Relaxed point defects in SeGaSi3 (R3m)

Each is one defect in a periodic cell, named by the atoms that it adds and removes. Nearby atoms may have rearranged, and its site needn't be the most stable one. Unless it was free, the lattice is the bulk crystal's, which may come from another functional.

One Ga vacancy (Ga13Se14Si42, charge -1), relaxed in r2SCAN+rVV10:
69
Lattice="-7.6335 -6.6108 0 1.9084 -9.9162 0 0 -2.2036 17.3774" pbc="T T T"
Se -5.753 -9.936 0.032
Se -3.829 -13.242 0.085
Se -1.914 -9.924 0.069
Se 1.9 -9.913 0.068
Se -3.815 -6.622 0.079
Se -0.024 -6.594 0.085
Se -1.913 -3.31 0.088
Ga -5.743 -12.115 1.197
Ga -1.932 -12.122 1.201
Ga -3.851 -8.836 1.177
Ga -0.014 -8.809 1.196
Ga -5.732 -5.529 1.21
Ga -1.94 -5.503 1.232
Ga -0.005 -2.198 1.19
Si -5.751 -12.139 3.585
Si -1.946 -12.135 3.597
Si -3.853 -8.848 3.574
Si -0.024 -8.823 3.586
Si -5.745 -5.545 3.608
Si -1.947 -5.515 3.625
Si -0.027 -2.217 3.576
Si -5.748 -14.335 4.377
Si -3.865 -11.034 4.399
Si -0.037 -11.022 4.368
Si -5.76 -7.752 4.399
Si -1.956 -7.731 4.362
Si -3.872 -4.404 4.42
Si -0.029 -4.407 4.379
Si -5.747 -14.355 6.728
Si -0.039 -11.036 6.716
Si -1.97 -7.756 6.705
Si -0.038 -4.423 6.729
Si -3.878 -11.063 6.762
Si -5.764 -7.792 6.76
Si -3.888 -4.416 6.785
Si -0.056 -6.642 7.436
Si -5.755 -16.558 7.51
Si -1.97 -9.95 7.512
Si -3.876 -6.642 7.508
Si -1.955 -3.31 7.517
Si -3.904 -13.23 7.638
Si -5.78 -9.989 7.64
Si -3.895 -6.685 9.842
Si -0.124 -6.698 9.755
Si -5.739 -16.576 9.852
Si -1.981 -9.992 9.852
Si -1.961 -3.317 9.854
Si -3.931 -13.262 10.046
Si -5.799 -10.029 10.049
Si -0.062 -8.888 10.539
Si -2 -5.538 10.541
Si -3.847 -15.49 10.716
Si -1.961 -12.151 10.71
Si -3.858 -8.862 10.706
Si -0.06 -2.213 10.712
Si -5.986 -12.286 10.853
Ga 0.183 -8.705 12.892
Ga -1.717 -5.395 12.895
Ga -3.624 -15.31 13.124
Ga -1.794 -12.084 13.115
Ga -3.749 -8.761 13.107
Ga -7.449 -8.732 13.114
Se 0.713 -6.19 13.142
Se -3.68 -13.142 14.119
Se -1.706 -9.772 14.127
Se -3.53 -6.536 14.141
Se -5.631 -16.387 14.158
Se 0.181 -13.203 14.156
Se -5.589 -9.735 14.231

One Ga vacancy (Ga13Se14Si42, charge -3), relaxed in r2SCAN+rVV10:
69
Lattice="-7.6335 -6.6108 0 1.9084 -9.9162 0 0 -2.2036 17.3774" pbc="T T T"
Se -3.818 -13.2 0.126
Se -5.727 -9.913 0.117
Se -1.916 -9.935 0.134
Se 1.896 -9.878 0.129
Se -3.824 -6.594 0.119
Se -0.01 -6.61 0.097
Se -1.87 -3.294 0.134
Ga -1.96 -12.171 1.187
Ga -3.901 -8.827 1.169
Ga -0.032 -8.718 1.183
Ga -1.847 -5.55 1.172
Ga -5.721 -5.411 1.183
Ga 0.09 -2.201 1.183
Si -5.715 -12.137 3.303
Si -1.914 -12.108 3.591
Si -3.81 -8.829 3.576
Si 0.023 -8.807 3.588
Si -5.738 -5.498 3.589
Si -1.889 -5.502 3.581
Si 0.009 -2.22 3.587
Si -5.73 -14.232 4.345
Si -3.893 -11.052 4.324
Si 0.075 -4.447 4.322
Si 0.002 -11.01 4.365
Si -5.724 -7.701 4.362
Si -1.911 -7.709 4.361
Si -3.816 -4.398 4.361
Si -5.722 -14.338 6.697
Si -3.813 -11.021 6.675
Si 0.005 -11.023 6.718
Si -5.725 -7.719 6.717
Si -1.904 -7.722 6.715
Si -3.818 -4.41 6.716
Si 0.004 -4.412 6.672
Si -5.729 -16.524 7.521
Si -3.831 -13.215 7.5
Si -5.728 -9.924 7.497
Si -1.915 -9.923 7.51
Si -3.821 -6.61 7.511
Si 0.002 -6.607 7.497
Si -1.909 -3.309 7.504
Si -3.816 -13.233 9.849
Si 0.004 -6.626 9.847
Si -5.725 -16.548 9.866
Si -5.726 -9.936 9.852
Si -1.904 -9.932 9.861
Si -3.818 -6.627 9.859
Si -1.907 -3.32 9.854
Si -3.825 -15.429 10.656
Si -5.731 -12.129 10.661
Si -1.912 -12.13 10.658
Si -3.826 -8.826 10.653
Si -0.008 -8.818 10.66
Si -1.912 -5.518 10.651
Si -0.004 -2.219 10.663
Ga -1.91 -5.515 13.049
Ga -3.817 -15.427 13.059
Ga -5.732 -12.122 13.063
Ga -1.917 -12.122 13.054
Ga -3.827 -8.823 13.051
Ga 0.001 -8.812 13.062
Ga 0.002 -2.215 13.058
Se -5.716 -16.534 14.196
Se -3.814 -13.226 14.198
Se 0.003 -13.229 14.191
Se -5.718 -9.923 14.203
Se -1.904 -9.917 14.19
Se -3.809 -6.619 14.19
Se 0.001 -6.61 14.204

One Ga vacancy (Ga13Se14Si42, charge -2, atomic moments summing to 0.4 μB), relaxed in r2SCAN+rVV10:
69
Lattice="-7.6335 -6.6108 0 1.9084 -9.9162 0 0 -2.2036 17.3774" pbc="T T T"
Se -1.918 -9.95 0.115
Se 1.891 -9.883 0.116
Se -3.818 -6.602 0.09
Se -1.865 -3.301 0.117
Se -3.891 -13.159 0.238
Se -5.721 -9.995 0.215
Se 0.074 -6.569 0.218
Ga -3.887 -8.825 1.149
Ga -1.943 -12.181 1.176
Ga -0.043 -8.736 1.165
Ga -1.855 -5.552 1.155
Ga -5.716 -5.425 1.157
Ga 0.086 -2.197 1.167
Si -5.72 -12.123 3.519
Si -1.882 -12.126 3.574
Si -3.795 -8.806 3.553
Si -0.007 -8.832 3.566
Si -5.718 -5.532 3.559
Si -1.92 -5.504 3.558
Si 0.002 -2.188 3.568
Si -5.729 -14.317 4.312
Si -3.818 -11.015 4.312
Si 0.002 -4.402 4.315
Si 0.001 -11.012 4.384
Si -5.716 -7.717 4.366
Si -1.908 -7.697 4.363
Si -3.829 -4.407 4.364
Si -5.721 -14.329 6.675
Si -3.814 -11.023 6.676
Si 0.004 -11.024 6.725
Si -5.721 -7.724 6.713
Si -1.903 -7.717 6.711
Si -3.818 -4.414 6.712
Si 0 -4.414 6.677
Si -5.726 -16.521 7.504
Si -3.828 -13.216 7.491
Si -5.731 -9.928 7.493
Si -1.916 -9.917 7.505
Si -3.82 -6.612 7.511
Si 0.004 -6.607 7.491
Si -1.912 -3.31 7.508
Si -3.822 -13.231 9.844
Si -5.728 -9.935 9.846
Si 0.004 -6.623 9.843
Si -5.723 -16.536 9.854
Si -1.912 -9.926 9.856
Si -3.817 -6.625 9.859
Si -1.909 -3.321 9.857
Si -1.921 -12.125 10.647
Si -0.005 -2.209 10.648
Si -3.824 -15.425 10.654
Si -5.734 -12.127 10.656
Si -3.83 -8.824 10.653
Si -0.006 -8.817 10.651
Si -1.911 -5.518 10.652
Ga -1.925 -12.118 13.049
Ga -3.823 -15.416 13.055
Ga -5.728 -12.119 13.06
Ga -3.818 -8.816 13.054
Ga -0.003 -8.813 13.056
Ga -1.906 -5.52 13.051
Ga 0 -2.198 13.052
Se -5.719 -16.525 14.19
Se -3.814 -13.222 14.2
Se 0 -13.226 14.17
Se -5.72 -9.917 14.19
Se -1.901 -9.921 14.19
Se -3.815 -6.611 14.184
Se 0.011 -6.616 14.196

One Si vacancy (Ga14Se14Si41, charge +2), loosely relaxed in r2SCAN+rVV10:
69
Lattice="-7.6335 -6.6108 0 1.9084 -9.9162 0 0 -2.2036 17.3774" pbc="T T T"
Se -5.722 -16.51 0.065
Se -3.819 -13.218 0.079
Se -5.718 -9.913 0.073
Se -1.902 -9.914 0.092
Se -3.82 -6.625 0.07
Se -0.015 -6.589 0.093
Se -1.902 -3.308 0.059
Ga -5.734 -12.106 1.192
Ga -1.904 -12.126 1.184
Ga -3.821 -8.816 1.2
Ga 0.003 -8.793 1.195
Ga -5.723 -5.51 1.184
Ga -1.944 -5.49 1.207
Ga -0.004 -2.187 1.17
Si -5.737 -12.111 3.593
Si -1.912 -12.119 3.581
Si -3.811 -8.814 3.612
Si 0.001 -8.797 3.601
Si -5.725 -5.505 3.589
Si -1.953 -5.482 3.616
Si -0.01 -2.188 3.563
Si -0.029 -4.383 4.34
Si -5.719 -14.309 4.363
Si -3.823 -11.022 4.359
Si -0.014 -11.002 4.357
Si -5.737 -7.713 4.351
Si -1.91 -7.683 4.369
Si -3.873 -4.372 4.428
Si -5.721 -14.308 6.731
Si -3.833 -11.013 6.725
Si -0.019 -10.999 6.71
Si -5.746 -7.69 6.713
Si -1.949 -7.692 6.738
Si -0.052 -4.371 6.688
Si -3.917 -4.337 6.818
Si 0.002 -6.575 7.439
Si -5.745 -16.519 7.5
Si -5.753 -9.919 7.455
Si -1.928 -9.896 7.502
Si -3.857 -6.572 7.508
Si -1.962 -3.276 7.517
Si -3.947 -13.136 7.711
Si -5.679 -16.557 9.842
Si -5.713 -9.953 9.787
Si -1.934 -9.87 9.849
Si -0.081 -6.697 9.753
Si -3.906 -6.54 9.839
Si -2.008 -3.287 9.855
Si -4.254 -12.905 10.215
Si 0.047 -8.863 10.65
Si -3.86 -8.799 10.64
Si -1.911 -5.525 10.632
Si -0.01 -2.292 10.639
Si -3.889 -15.321 10.711
Si -2.009 -12.064 10.723
Ga -5.386 -12.303 12.667
Ga -3.734 -8.843 13.041
Ga -1.826 -5.556 13.03
Ga 0.082 -2.281 13.036
Ga -3.719 -15.487 13.115
Ga -1.803 -12.153 13.121
Ga 0.089 -8.889 13.05
Se -5.602 -10.134 13.948
Se 0.247 -6.604 13.92
Se -5.632 -16.621 14.184
Se -3.698 -13.284 14.215
Se -1.817 -9.923 14.194
Se -3.698 -6.682 14.197
Se -1.798 -3.38 14.188

One Si vacancy (Ga14Se14Si41, charge -2), relaxed in r2SCAN+rVV10:
69
Lattice="-7.6335 -6.6108 0 1.9084 -9.9162 0 0 -2.2036 17.3774" pbc="T T T"
Se -3.821 -13.271 0.116
Se -1.905 -9.975 0.09
Se -7.617 -6.683 0.11
Se -3.806 -6.691 0.112
Se 0.015 -6.662 0.106
Se -1.894 -3.362 0.119
Se -5.718 -10.038 0.192
Ga -1.905 -12.162 1.242
Ga 0.003 -8.864 1.227
Ga -5.718 -5.555 1.241
Ga -1.906 -5.569 1.249
Ga -3.811 -8.885 1.266
Ga 0.01 -2.262 1.275
Ga -5.729 -12.255 1.356
Si -1.903 -12.183 3.623
Si -3.811 -8.902 3.647
Si 0.032 -8.878 3.602
Si -5.738 -5.562 3.617
Si -1.905 -5.58 3.634
Si 0.017 -2.268 3.656
Si -5.725 -12.341 3.769
Si -3.839 -11.112 4.417
Si -0.01 -11.063 4.406
Si -1.897 -7.787 4.407
Si -5.704 -7.749 4.412
Si -3.825 -4.456 4.399
Si 0.014 -4.487 4.42
Si -5.731 -14.56 4.666
Si 0.183 -10.759 6.736
Si -5.874 -7.453 6.744
Si -3.78 -4.322 6.746
Si -3.905 -11.135 6.76
Si -1.912 -7.752 6.755
Si 0.037 -4.512 6.767
Si -5.725 -15.421 7.099
Si -3.997 -13.478 7.48
Si -1.941 -9.996 7.471
Si -5.758 -9.811 7.454
Si 0.153 -6.87 7.473
Si -3.81 -6.566 7.466
Si -1.815 -3.186 7.459
Si -5.717 -16.297 9.541
Si -3.809 -13.18 9.811
Si -1.897 -9.869 9.815
Si -5.734 -9.839 9.799
Si -0.017 -6.582 9.804
Si -3.822 -6.536 9.815
Si -1.885 -3.215 9.801
Si 0.003 -1.985 10.445
Si -3.849 -15.368 10.613
Si -5.744 -12.058 10.565
Si -1.916 -12.058 10.59
Si 0.02 -8.77 10.603
Si -3.813 -8.745 10.584
Si -1.903 -5.425 10.576
Ga 0.007 -2.054 12.868
Ga -3.826 -15.368 13
Ga -5.733 -12.053 12.959
Ga -1.911 -12.063 12.98
Ga 0.003 -8.765 12.993
Ga -3.812 -8.748 12.978
Ga -1.898 -5.437 12.969
Se -3.819 -13.151 14.127
Se 0.053 -13.13 14.069
Se -1.909 -9.863 14.136
Se -5.75 -9.832 14.069
Se -3.793 -6.545 14.13
Se 0.009 -6.548 14.122
Se -5.717 -16.469 14.159

One Si vacancy (Ga14Se14Si41, charge -1, atomic moments summing to 0.5 μB), relaxed in r2SCAN+rVV10:
69
Lattice="-7.6335 -6.6108 0 1.9084 -9.9162 0 0 -2.2036 17.3774" pbc="T T T"
Se -3.804 -13.266 0.131
Se -1.888 -9.963 0.115
Se -7.609 -6.678 0.116
Se -3.811 -6.681 0.113
Se 0.019 -6.669 0.11
Se -1.89 -3.358 0.111
Se -5.715 -10.044 0.193
Ga -1.886 -12.157 1.249
Ga 0.025 -8.86 1.24
Ga -5.717 -5.552 1.244
Ga -1.904 -5.564 1.237
Ga -5.725 -12.259 1.344
Ga -3.814 -8.877 1.26
Ga 0.011 -2.264 1.267
Si -1.885 -12.166 3.636
Si -3.805 -8.888 3.64
Si 0.039 -8.864 3.628
Si -5.717 -5.557 3.63
Si -1.892 -5.571 3.621
Si 0.031 -2.258 3.652
Si -5.718 -12.309 3.761
Si -3.825 -11.093 4.407
Si 0.018 -11.048 4.415
Si -1.896 -7.772 4.402
Si -5.696 -7.744 4.417
Si 0.017 -4.474 4.416
Si -3.802 -4.445 4.393
Si -5.706 -14.522 4.642
Si -3.916 -11.127 6.747
Si -1.918 -7.754 6.749
Si -3.772 -4.326 6.74
Si 0.17 -10.77 6.759
Si -5.866 -7.45 6.752
Si 0.044 -4.515 6.76
Si -5.724 -15.421 7.105
Si -3.983 -13.469 7.456
Si -1.947 -9.995 7.476
Si -5.765 -9.808 7.461
Si 0.146 -6.874 7.466
Si -3.803 -6.566 7.472
Si -1.805 -3.195 7.474
Si -5.74 -16.335 9.564
Si -3.835 -13.195 9.801
Si -5.738 -9.852 9.805
Si -1.918 -9.882 9.82
Si -0.025 -6.587 9.801
Si -3.823 -6.549 9.817
Si -1.896 -3.233 9.812
Si -0.004 -2.016 10.455
Si -3.856 -15.381 10.589
Si -5.756 -12.07 10.57
Si -1.933 -12.076 10.577
Si -3.826 -8.753 10.59
Si -0.001 -8.776 10.59
Si -1.911 -5.439 10.582
Ga 0.003 -2.057 12.885
Ga -3.844 -15.371 12.989
Ga -5.738 -12.055 12.968
Ga -1.925 -12.069 12.973
Ga 0.005 -8.767 12.988
Ga -3.822 -8.747 12.982
Ga -1.904 -5.439 12.973
Se -3.824 -13.163 14.121
Se 0.043 -13.128 14.061
Se -1.91 -9.866 14.117
Se -5.756 -9.836 14.073
Se 0.002 -6.558 14.117
Se -3.811 -6.539 14.118
Se -5.722 -16.466 14.157

One Se vacancy (Ga14Se13Si42, charge -2), loosely relaxed in r2SCAN+rVV10:
69
Lattice="-7.6335 -6.6108 0 1.9084 -9.9162 0 0 -2.2036 17.3774" pbc="T T T"
Se -5.714 -16.495 0.049
Se -3.828 -13.228 0.045
Se -5.719 -9.903 0.02
Se -1.908 -9.915 0.047
Se 0.002 -6.608 0.041
Se -1.899 -3.289 0.047
Se -3.809 -6.599 0.055
Ga -5.735 -12.094 1.164
Ga -1.92 -12.113 1.17
Ga -3.823 -8.804 1.173
Ga -0.007 -8.802 1.181
Ga -5.716 -5.496 1.198
Ga -1.908 -5.488 1.18
Ga 0.01 -2.181 1.165
Si -5.726 -12.096 3.554
Si -1.918 -12.111 3.564
Si -3.811 -8.804 3.565
Si 0.002 -8.805 3.569
Si -5.716 -5.495 3.587
Si -1.901 -5.493 3.574
Si 0.006 -2.188 3.56
Si -5.732 -14.289 4.35
Si -3.83 -10.997 4.373
Si -0.012 -11.006 4.353
Si -5.725 -7.697 4.37
Si -1.911 -7.692 4.367
Si -3.814 -4.383 4.383
Si -0.004 -4.379 4.372
Si -5.728 -14.296 6.695
Si -3.835 -11.007 6.73
Si -0.01 -11.014 6.702
Si -5.724 -7.703 6.721
Si -1.906 -7.707 6.721
Si -3.807 -4.391 6.742
Si -0.004 -4.389 6.733
Si -5.743 -16.494 7.46
Si -3.828 -13.208 7.527
Si -1.925 -9.912 7.511
Si -3.818 -6.597 7.526
Si -0.006 -6.591 7.524
Si -5.745 -9.889 7.56
Si -1.907 -3.276 7.558
Si -5.749 -16.487 9.786
Si -3.831 -13.24 9.88
Si -5.763 -9.882 9.929
Si -1.916 -9.93 9.862
Si -3.824 -6.604 9.88
Si -0.009 -6.623 9.877
Si -1.883 -3.27 9.925
Si -3.846 -15.441 10.67
Si -5.742 -12.11 10.672
Si -1.937 -12.131 10.679
Si -3.816 -8.808 10.671
Si -0.037 -8.82 10.669
Si -1.908 -5.491 10.666
Si -0.016 -2.081 10.737
Ga -5.722 -17.851 13.104
Ga -3.939 -15.91 13.104
Ga -1.929 -12.289 13.104
Ga -5.714 -12.165 13.089
Ga 0.125 -9.279 13.098
Ga -3.824 -8.883 13.089
Ga -1.766 -5.522 13.074
Se -3.875 -13.495 14.109
Se 0.167 -13.123 14.086
Se -5.809 -9.88 14.086
Se 0.074 -6.818 14.108
Se -2.006 -10.072 14.19
Se -3.66 -6.656 14.163

One Se vacancy (Ga14Se13Si42, charge -1, atomic moments summing to 0.5 μB), relaxed in r2SCAN+rVV10:
69
Lattice="-7.6335 -6.6108 0 1.9084 -9.9162 0 0 -2.2036 17.3774" pbc="T T T"
Se -5.72 -9.904 0.039
Se -5.715 -16.503 0.06
Se -3.829 -13.23 0.055
Se -1.908 -9.916 0.055
Se -3.805 -6.604 0.062
Se 0.005 -6.61 0.056
Se -1.898 -3.299 0.057
Ga -5.732 -12.097 1.178
Ga -1.918 -12.117 1.173
Ga -3.82 -8.808 1.182
Ga -0.006 -8.806 1.189
Ga -5.715 -5.502 1.199
Ga -1.907 -5.495 1.192
Ga 0.007 -2.186 1.178
Si -5.722 -12.105 3.567
Si -1.918 -12.122 3.566
Si -3.807 -8.814 3.573
Si 0.001 -8.811 3.577
Si -5.716 -5.503 3.587
Si -1.901 -5.504 3.586
Si 0.005 -2.199 3.572
Si -5.73 -14.301 4.353
Si -3.824 -11.006 4.378
Si -0.014 -11.014 4.35
Si -5.722 -7.705 4.364
Si -1.911 -7.701 4.378
Si -3.816 -4.393 4.383
Si -0.001 -4.391 4.378
Si -5.726 -14.309 6.698
Si -3.823 -11.019 6.736
Si -0.011 -11.026 6.698
Si -5.717 -7.715 6.713
Si -1.906 -7.716 6.733
Si -3.808 -4.403 6.74
Si 0.001 -4.406 6.737
Si -5.739 -16.514 7.443
Si -3.826 -13.221 7.529
Si -5.736 -9.902 7.542
Si -1.915 -9.918 7.523
Si -3.821 -6.605 7.527
Si -0.002 -6.609 7.529
Si -1.906 -3.29 7.541
Si -5.739 -16.525 9.764
Si -3.834 -13.242 9.884
Si -5.74 -9.899 9.902
Si -1.908 -9.943 9.879
Si -3.818 -6.617 9.882
Si -0.001 -6.633 9.885
Si -1.891 -3.29 9.901
Si -3.858 -15.456 10.641
Si -5.741 -12.109 10.668
Si -1.932 -12.144 10.678
Si -3.811 -8.816 10.672
Si 0 -8.842 10.656
Si -1.906 -5.5 10.658
Si -0.006 -2.128 10.687
Ga -5.688 -18.083 13.076
Ga -3.982 -15.767 13.064
Ga -1.936 -12.235 13.091
Ga -5.749 -12.115 13.072
Ga 0.145 -9.141 13.093
Ga -3.811 -8.831 13.082
Ga -1.811 -5.481 13.06
Se -3.898 -13.409 14.118
Se 0.145 -13.097 14.111
Se -5.797 -9.832 14.121
Se 0.042 -6.742 14.134
Se -1.959 -10.019 14.185
Se -3.75 -6.593 14.154

One interstitial Ga atom (Ga15Se14Si42, charge +3), loosely relaxed in r2SCAN+rVV10:
71
Lattice="-7.6335 -6.6108 0 1.9084 -9.9162 0 0 -2.2036 17.3774" pbc="T T T"
Se -3.793 -13.194 0.025
Se -5.766 -9.943 0
Se 0.034 -6.666 0.02
Se -1.841 -9.965 0.141
Se -1.91 -3.236 0.111
Se -0.048 -0.062 0.121
Ga -5.728 -12.128 1.2
Ga -3.978 -8.768 1.182
Ga -1.884 -5.686 1.191
Ga -5.578 -5.418 1.194
Ga -1.974 -12.163 1.32
Ga 0.019 -8.755 1.318
Ga 0.071 -2.27 1.305
Si -5.725 -12.125 3.582
Si -3.79 -8.841 3.584
Si -5.751 -5.538 3.591
Si -1.905 -5.478 3.587
Si -1.913 -12.132 3.672
Si 0.008 -8.817 3.67
Si 0.011 -2.223 3.659
Si -5.721 -14.306 4.388
Si -3.836 -11.024 4.389
Si 0 -11.024 4.406
Si -5.709 -7.726 4.373
Si -1.918 -7.689 4.355
Si -3.841 -4.426 4.377
Si 0.004 -4.419 4.403
Si -5.716 -14.323 6.729
Si -3.82 -11.011 6.735
Si -5.719 -7.72 6.728
Si -1.915 -7.694 6.72
Si -3.826 -4.423 6.747
Si 0.004 -11.022 6.753
Si -0.005 -4.415 6.753
Si -5.722 -16.516 7.502
Si -3.826 -13.213 7.51
Si -5.731 -9.914 7.515
Si -1.915 -9.896 7.492
Si -3.831 -6.616 7.521
Si 0 -6.616 7.507
Si -1.922 -3.307 7.528
Si -5.717 -16.517 9.848
Si -1.913 -9.893 9.845
Si -3.833 -13.224 9.858
Si -5.717 -9.922 9.861
Si -3.835 -6.624 9.865
Si 0.004 -6.634 9.854
Si -1.917 -3.311 9.894
Si -5.746 -12.117 10.64
Si -1.939 -12.094 10.602
Si -0.003 -8.822 10.646
Si -1.918 -5.534 10.61
Si 0.008 -2.186 10.607
Si -3.822 -15.413 10.65
Si -3.826 -8.812 10.663
Ga -3.809 -15.383 13.049
Ga -5.767 -12.109 13.04
Ga -2.119 -11.983 12.975
Ga 0.004 -8.829 13.045
Ga -7.436 -8.677 12.978
Ga -1.91 -5.74 12.978
Ga -3.824 -8.802 13.073
Se 0.007 -13.207 13.826
Se -5.701 -16.5 14.219
Se -3.839 -13.194 14.211
Se -5.721 -9.916 14.216
Se -1.904 -9.902 14.225
Se -3.823 -6.599 14.222
Se 0.002 -6.63 14.218
Ga 0.011 -13.226 16.163
Se -3.804 -8.828 17.358

One interstitial Ga atom (Ga15Se14Si42, charge -1), loosely relaxed in r2SCAN+rVV10:
71
Lattice="-7.6335 -6.6108 0 1.9084 -9.9162 0 0 -2.2036 17.3774" pbc="T T T"
Se -5.704 -16.485 0.069
Se -3.806 -13.168 0.052
Se -5.699 -9.865 0.063
Se -1.885 -9.865 0.062
Se -3.792 -6.561 0.06
Se 0.017 -6.556 0.083
Se -1.889 -3.249 0.054
Ga -5.707 -12.055 1.205
Ga -1.902 -12.065 1.189
Ga -3.798 -8.754 1.201
Ga 0.016 -8.76 1.204
Ga -5.707 -5.447 1.189
Ga -1.9 -5.439 1.201
Ga 0.016 -2.154 1.198
Si -5.713 -12.086 3.589
Si -1.9 -12.092 3.576
Si -3.804 -8.783 3.587
Si 0.013 -8.781 3.587
Si -5.71 -5.48 3.577
Si -1.895 -5.473 3.585
Si 0.013 -2.171 3.582
Si -5.713 -14.29 4.36
Si -3.813 -10.983 4.373
Si -0.001 -10.987 4.353
Si -5.72 -7.676 4.366
Si -1.906 -7.673 4.367
Si -3.815 -4.371 4.37
Si 0.007 -4.369 4.368
Si -5.703 -14.336 6.707
Si -3.81 -11.025 6.721
Si -0.009 -11.033 6.703
Si -5.715 -7.724 6.714
Si -1.907 -7.712 6.717
Si -3.812 -4.415 6.723
Si 0.01 -4.415 6.722
Si -5.737 -16.545 7.47
Si -3.808 -13.228 7.504
Si -5.723 -9.922 7.496
Si -1.91 -9.914 7.479
Si -3.82 -6.617 7.497
Si 0.008 -6.625 7.479
Si -1.913 -3.316 7.503
Si -5.779 -16.63 9.805
Si -5.72 -9.976 9.84
Si -1.911 -9.925 9.817
Si -3.829 -6.672 9.844
Si 0.055 -6.708 9.816
Si -3.839 -13.259 9.86
Si -1.885 -3.362 9.851
Si -3.924 -15.503 10.617
Si -1.907 -12.107 10.632
Si -3.836 -8.873 10.646
Si 0.001 -8.885 10.65
Si -1.842 -5.607 10.61
Si 0.012 -2.274 10.647
Si -5.748 -12.166 10.654
Ga -1.925 -14.425 11.881
Ga -5.737 -12.208 13.034
Ga -3.859 -8.903 13.043
Ga 0 -2.339 13.037
Ga -3.994 -15.597 13.079
Ga -1.909 -12.036 13.099
Ga -0.004 -8.93 13.051
Ga -1.81 -5.696 13.09
Se -3.832 -13.302 14.148
Se 0.008 -13.314 14.169
Se -5.722 -10.015 14.198
Se -3.865 -6.734 14.203
Se 0.076 -6.74 14.232
Se -5.805 -16.695 14.256
Se -1.928 -9.903 14.265

One interstitial Ga atom (Ga15Se14Si42, charge +2, atomic moments summing to 0.6 μB), relaxed in r2SCAN+rVV10:
71
Lattice="-7.6335 -6.6108 0 1.9084 -9.9162 0 0 -2.2036 17.3774" pbc="T T T"
Se -3.807 -13.208 0.046
Se -5.758 -9.939 0.03
Se 0.029 -6.653 0.041
Se -3.792 -6.617 0.022
Se -1.908 -3.304 0.139
Se -1.911 -9.929 0.168
Se -7.608 -6.632 0.174
Ga -5.728 -12.129 1.204
Ga -3.952 -8.775 1.211
Ga -1.884 -5.638 1.213
Ga -5.59 -5.445 1.221
Ga -1.969 -12.159 1.288
Ga 0.012 -8.766 1.293
Ga 0.054 -2.261 1.288
Si -5.725 -12.121 3.587
Si -3.818 -8.82 3.6
Si -5.717 -5.516 3.608
Si -1.903 -5.501 3.602
Si 0.005 -2.218 3.65
Si -1.912 -12.129 3.651
Si 0.003 -8.819 3.654
Si -5.719 -14.311 4.37
Si -3.832 -11.013 4.381
Si -0.004 -11.022 4.406
Si -5.727 -7.708 4.389
Si -1.923 -7.7 4.374
Si -3.819 -4.411 4.402
Si -0.001 -4.415 4.402
Si -5.717 -14.322 6.71
Si -3.818 -11.017 6.727
Si -5.726 -7.714 6.735
Si -1.916 -7.706 6.726
Si 0.001 -11.023 6.754
Si -3.812 -4.414 6.757
Si 0.001 -4.418 6.752
Si -5.729 -16.509 7.502
Si -3.829 -13.217 7.503
Si -5.725 -9.913 7.509
Si -1.918 -9.901 7.498
Si -3.831 -6.614 7.52
Si 0.001 -6.621 7.503
Si -1.91 -3.305 7.543
Si -5.719 -16.511 9.844
Si -3.839 -13.226 9.847
Si -1.916 -9.9 9.844
Si 0.006 -6.639 9.846
Si -5.71 -9.93 9.851
Si -3.84 -6.631 9.859
Si -1.91 -3.312 9.904
Si -5.749 -12.12 10.645
Si -1.947 -12.098 10.592
Si -0.008 -8.825 10.649
Si -1.919 -5.545 10.594
Si 0.022 -2.181 10.591
Si -3.823 -15.411 10.65
Si -3.827 -8.816 10.666
Ga -3.81 -15.39 13.049
Ga -5.766 -12.115 13.045
Ga -2.1 -11.999 12.962
Ga 0.008 -8.831 13.048
Ga -7.451 -8.69 12.96
Ga -1.914 -5.72 12.961
Ga -3.828 -8.809 13.075
Se 0.007 -13.213 13.717
Se -5.7 -16.514 14.213
Se -3.833 -13.198 14.203
Se -5.732 -9.919 14.211
Se -1.901 -9.909 14.215
Se -3.82 -6.602 14.211
Se -0.009 -6.628 14.21
Ga 0.015 -13.205 16.146

One interstitial Si atom (Ga14Se14Si43, charge -2), relaxed in r2SCAN+rVV10:
71
Lattice="-7.6335 -6.6108 0 1.9084 -9.9162 0 0 -2.2036 17.3774" pbc="T T T"
Se -5.756 -10.041 0.111
Se -1.967 -9.953 0.135
Se -0.025 -6.673 0.119
Se -1.966 -3.404 0.133
Se -3.799 -13.295 0.2
Se -3.828 -6.67 0.159
Si -0.028 -0.095 0.536
Ga -5.746 -12.208 1.237
Ga -3.885 -8.873 1.217
Ga -1.927 -5.59 1.248
Ga -0.038 -2.32 1.222
Ga -1.933 -12.151 1.26
Ga -0.044 -8.871 1.268
Ga -5.749 -5.584 1.358
Si -5.758 -12.169 3.63
Si -1.92 -12.137 3.647
Si -3.859 -8.843 3.606
Si -0.064 -8.824 3.65
Si -1.92 -5.541 3.64
Si -0.034 -2.276 3.613
Si -5.689 -5.508 3.722
Si -5.759 -14.362 4.425
Si -3.863 -11.036 4.391
Si -0.013 -11.032 4.407
Si -5.774 -7.74 4.404
Si -1.966 -7.734 4.428
Si -0.025 -4.435 4.446
Si -3.797 -4.402 4.468
Si -3.865 -11.033 6.733
Si -0.013 -11.042 6.748
Si -5.761 -7.744 6.75
Si -5.755 -14.359 6.767
Si -1.954 -7.734 6.751
Si -3.792 -4.407 6.793
Si -0.02 -4.426 6.776
Si -3.837 -13.231 7.498
Si -1.949 -9.944 7.496
Si -3.858 -6.621 7.527
Si -0.048 -6.622 7.515
Si -5.756 -16.556 7.58
Si -5.766 -9.924 7.587
Si -1.907 -3.296 7.609
Si -3.833 -13.228 9.819
Si -1.958 -9.941 9.821
Si -3.847 -6.624 9.846
Si -0.066 -6.613 9.828
Si -5.759 -16.564 9.938
Si -5.785 -9.924 9.945
Si -1.905 -3.281 9.957
Si -3.834 -15.41 10.607
Si -5.768 -12.174 10.598
Si -3.84 -8.817 10.632
Si -0.082 -8.8 10.569
Si -1.958 -12.111 10.661
Si -1.966 -5.506 10.659
Si -0.03 -2.197 10.877
Ga -0.133 -8.654 12.911
Ga -3.789 -15.35 12.967
Ga -5.719 -12.244 12.956
Ga -3.776 -8.849 13.005
Ga -2.021 -5.504 13.049
Ga -1.961 -12.074 13.053
Ga -0.023 -2.174 13.379
Se -5.819 -16.186 13.928
Se -5.568 -10.114 14.027
Se -0.072 -6.54 14.139
Se -0.154 -13.261 14.206
Se -3.815 -13.229 14.171
Se -1.865 -9.868 14.166
Se -3.895 -6.666 14.16
Se -7.049 -8.279 15.897
